Relaxed structures from a DFT study of Rh on Ta's site in Ta (Im-3m)

They can include metastable forms and reference structures, such as a clean host or a free molecule. Learned potentials proposed many of the starting structures, and made any amorphous part.

A periodic cell (RhTa127), relaxed in PBEsol:
128
Lattice="0 13.1224 0 13.1224 0 0 0 0 -13.1224" pbc="T T T"
Ta 3.273 0 -13.116
Ta 9.85 0 -13.116
Ta 0.001 3.273 -13.116
Ta 3.272 3.271 -13.115
Ta 6.562 3.276 -13.119
Ta 9.852 3.271 -13.115
Ta 3.276 6.561 -13.119
Ta 9.847 6.562 -13.119
Ta 0.001 9.85 -13.116
Ta 6.562 9.847 -13.119
Ta 3.272 9.852 -13.115
Ta 9.852 9.852 -13.115
Ta 1.62 1.62 -11.463
Ta 4.91 1.639 -11.483
Ta 8.214 1.639 -11.483
Ta 11.503 1.62 -11.463
Ta 1.639 4.91 -11.482
Ta 4.921 4.921 -11.484
Ta 8.203 4.921 -11.484
Ta 11.484 4.91 -11.483
Ta 1.64 8.213 -11.483
Ta 4.921 8.202 -11.484
Ta 8.203 8.202 -11.484
Ta 11.484 8.213 -11.483
Ta 1.621 11.503 -11.464
Ta 4.91 11.484 -11.483
Ta 8.213 11.484 -11.483
Ta 11.503 11.503 -11.464
Rh 0.001 0.001 -9.844
Ta 3.308 0 -9.844
Ta 6.562 0 -9.844
Ta 9.815 0 -9.844
Ta 0.001 3.308 -9.844
Ta 3.273 3.273 -9.844
Ta 6.562 3.279 -9.844
Ta 9.85 3.273 -9.844
Ta 0 6.562 -9.844
Ta 3.279 6.562 -9.844
Ta 6.562 6.561 -9.844
Ta 9.844 6.562 -9.844
Ta 0.001 9.815 -9.844
Ta 3.273 9.85 -9.844
Ta 6.562 9.844 -9.844
Ta 9.85 9.85 -9.844
Ta 1.62 1.62 -8.224
Ta 4.91 1.639 -8.205
Ta 8.214 1.639 -8.205
Ta 11.503 1.62 -8.224
Ta 1.639 4.91 -8.205
Ta 4.921 4.921 -8.204
Ta 8.203 4.921 -8.204
Ta 11.484 4.91 -8.205
Ta 1.64 8.213 -8.205
Ta 4.921 8.202 -8.204
Ta 8.203 8.202 -8.204
Ta 11.484 8.213 -8.205
Ta 1.621 11.503 -8.224
Ta 4.91 11.484 -8.205
Ta 8.213 11.484 -8.205
Ta 11.503 11.503 -8.224
Ta 3.273 0.001 -6.571
Ta 6.562 0 -6.565
Ta 9.85 0 -6.571
Ta 0.001 3.273 -6.571
Ta 3.272 3.271 -6.573
Ta 6.562 3.276 -6.568
Ta 9.852 3.271 -6.573
Ta 0 6.561 -6.565
Ta 3.276 6.562 -6.568
Ta 6.562 6.561 -6.561
Ta 9.847 6.562 -6.568
Ta 6.562 9.847 -6.568
Ta 0.001 9.85 -6.571
Ta 3.272 9.852 -6.572
Ta 9.852 9.852 -6.573
Ta 0 0 -6.536
Ta 1.639 1.639 -4.934
Ta 4.921 1.64 -4.923
Ta 8.203 1.64 -4.923
Ta 11.484 1.639 -4.934
Ta 1.641 4.921 -4.923
Ta 4.921 4.921 -4.923
Ta 8.202 4.921 -4.923
Ta 11.483 4.921 -4.923
Ta 1.641 8.202 -4.923
Ta 4.922 8.202 -4.923
Ta 8.202 8.202 -4.923
Ta 11.483 8.202 -4.923
Ta 1.64 11.484 -4.934
Ta 4.921 11.483 -4.923
Ta 8.203 11.483 -4.923
Ta 11.484 11.484 -4.934
Ta 0.001 0 -3.282
Ta 3.279 0 -3.282
Ta 6.562 0 -3.282
Ta 9.844 0 -3.283
Ta 0.001 3.279 -3.282
Ta 3.276 3.276 -3.282
Ta 6.562 3.283 -3.282
Ta 9.847 3.276 -3.282
Ta 0.001 6.561 -3.283
Ta 3.283 6.562 -3.282
Ta 6.562 6.561 -3.283
Ta 9.84 6.561 -3.282
Ta 0.001 9.844 -3.282
Ta 3.276 9.847 -3.282
Ta 6.562 9.84 -3.282
Ta 9.847 9.847 -3.282
Ta 1.64 1.639 -1.631
Ta 4.921 1.64 -1.642
Ta 8.203 1.64 -1.642
Ta 11.484 1.639 -1.631
Ta 1.641 4.921 -1.642
Ta 4.922 4.921 -1.642
Ta 8.202 4.921 -1.642
Ta 11.483 4.921 -1.642
Ta 1.641 8.202 -1.642
Ta 4.922 8.202 -1.642
Ta 8.202 8.202 -1.642
Ta 11.483 8.202 -1.642
Ta 1.64 11.484 -1.631
Ta 4.921 11.483 -1.642
Ta 8.203 11.483 -1.642
Ta 11.484 11.484 -1.631
Ta 0.001 0 -0.029
Ta 6.562 0 0
Ta 0.001 6.562 0
Ta 6.562 6.562 -0.004
